Relaxed crystal structures

Ca2Ni2GaC (Immm), relaxed in r2SCAN:
{"group": "Immm", "cell": {"a": 3.999, "b": 6.074, "c": 8.788}, "sites": [["Ca", "4i", 0, 0, 0.3113], ["Ni", "4g", 0, 0.2107, 0], ["Ga", "2b", 0, 0.5, 0.5], ["C", "2d", 0.5, 0, 0.5]]}

CaNiC (P42/mmc), relaxed in r2SCAN:
{"group": "P4_2/mmc", "cell": {"a": 3.592, "c": 7.331}, "sites": [["Ca", "2e", 0, 0, 0.25], ["Ni", "2b", 0.5, 0.5, 0], ["C", "2c", 0, 0.5, 0]]}

CaNi2Ga3 (P6/mmm), relaxed in r2SCAN:
{"group": "P6/mmm", "cell": {"a": 5.301, "c": 3.888}, "sites": [["Ca", "1a", 0, 0, 0], ["Ni", "2c", "1/3", "2/3", 0], ["Ga", "3g", 0.5, 0, 0.5]]}
